Relaxed structures: In0.25Al0.75Sb/In0.9375Ga0.0625As0.4375Sb0.5625 on In0.25Al0.75Sb(001)

Each layer is strained to the substrate's lattice, and an alloy is one quasirandom cell.

Bulk In0.9375Ga0.0625As0.4375Sb0.5625, strained in its (001) plane (7 As, 1 Ga, 15 In and 9 Sb atoms), relaxed in r2SCAN+rVV10:
32
Lattice="8.8459 0 0 0 8.8459 0 0 0 12.7161" pbc="T T T"
In 0.041 4.452 0.581
In 4.396 4.332 0.683
In 0.023 8.844 0.767
In 4.414 0.079 0.869
As 2.184 0.043 2.321
As 6.672 0.036 2.298
Sb 2.181 4.389 2.342
Sb 6.674 4.405 2.304
In 2.211 6.738 3.834
In 6.637 6.752 3.852
In 2.112 2.113 3.957
In 6.737 2.106 3.971
Sb 0.014 6.674 5.535
Sb 4.409 6.691 5.537
As 0.026 2.144 5.562
Sb 4.398 2.156 5.573
In 0.024 4.32 7.065
In 0.106 0.073 7.207
In 4.395 4.442 7.183
In 4.289 8.826 7.328
Sb 6.658 0.032 8.788
Sb 6.671 4.382 8.793
Sb 2.166 4.492 8.878
As 2.156 8.779 8.897
Ga 2.108 6.741 10.342
In 2.201 2.113 10.433
In 6.753 6.646 10.415
In 6.634 2.189 10.523
As 4.399 2.15 11.943
As 0.018 2.172 11.949
As 0.125 6.699 11.865
Sb 4.321 6.683 11.862

A superlattice of the two layers (17 Al, 10 As, 1 Ga, 30 In and 38 Sb atoms), relaxed in r2SCAN:
96
Lattice="8.8459 0 0 0 8.8459 0 0 0 37.8131" pbc="T T T"
Al 8.803 4.304 0.7
In 8.794 0.086 0.784
Al 4.467 4.413 0.793
Al 4.48 0.015 0.855
Sb 2.188 4.394 2.179
Sb 2.281 0.02 2.305
Sb 6.659 4.389 2.351
Sb 6.571 0.022 2.489
In 2.197 6.596 3.906
Al 6.646 6.599 3.893
In 2.225 2.244 3.961
Al 6.625 2.239 3.972
Sb 4.519 6.614 5.491
Sb 8.748 6.626 5.517
Sb 4.506 2.223 5.579
Sb 8.767 2.216 5.561
Al 4.461 4.446 7.033
Al 8.805 4.437 7.046
Al 4.463 8.815 7.027
Al 8.807 8.827 7.04
Sb 2.222 4.509 8.473
Sb 2.215 8.757 8.493
Sb 6.62 4.427 8.588
Sb 6.632 8.84 8.607
In 2.23 2.224 10.097
Al 6.618 2.225 10.098
Al 2.229 6.618 10.094
Al 6.622 6.619 10.102
Sb 8.84 6.542 11.572
Sb 4.435 6.625 11.642
Sb 4.52 2.218 11.725
Sb 8.752 2.3 11.66
Al 4.463 4.443 13.213
Al 8.798 4.449 13.22
Al 4.468 8.824 13.177
In 8.796 8.817 13.198
Sb 2.211 4.435 14.644
Sb 2.303 8.836 14.683
Sb 6.625 4.451 14.818
Sb 6.535 8.82 14.85
In 2.225 2.215 16.342
Al 6.614 2.205 16.318
In 2.247 6.633 16.379
Al 6.603 6.642 16.386
Sb 4.517 2.189 17.936
Sb 8.747 2.166 17.891
Sb 8.759 6.683 17.925
Sb 4.515 6.652 18.02
In 8.782 4.414 19.521
In 4.482 4.382 19.622
In 4.456 0.037 19.733
In 8.81 0.014 19.696
As 2.194 0.034 21.161
Sb 2.177 4.392 21.163
As 6.651 0.048 21.256
Sb 6.668 4.388 21.331
In 2.202 6.73 22.689
In 2.135 2.119 22.799
In 6.642 6.768 22.802
In 6.717 2.086 22.95
As 0.063 2.136 24.441
Sb 0.04 6.669 24.436
Sb 4.381 6.691 24.427
Sb 4.365 2.154 24.495
In 0.038 4.307 25.952
In 0.12 0.072 26.089
In 4.386 4.45 26.083
In 4.273 8.813 26.225
Sb 6.662 0.035 27.658
Sb 6.676 4.383 27.673
Sb 2.163 4.501 27.774
As 2.149 8.784 27.784
Ga 2.099 6.757 29.222
In 2.198 2.115 29.306
In 6.76 6.654 29.291
In 6.64 2.185 29.403
As 0.131 6.709 30.744
Sb 4.314 6.698 30.72
As 4.392 2.129 30.805
As 0.028 2.17 30.829
In 4.364 4.33 32.214
In 0.077 4.458 32.161
In 0.04 0.001 32.37
In 4.401 0.074 32.468
Sb 6.655 4.428 33.779
As 6.674 0.035 33.869
Sb 2.206 4.404 33.94
As 2.185 0.048 33.959
In 6.729 2.168 35.444
In 6.622 6.72 35.373
In 2.235 6.737 35.474
In 2.122 2.141 35.579
Sb 4.472 2.185 37.132
As 8.801 2.269 37.093
Sb 8.812 6.569 37.081
Sb 4.469 6.669 37.159
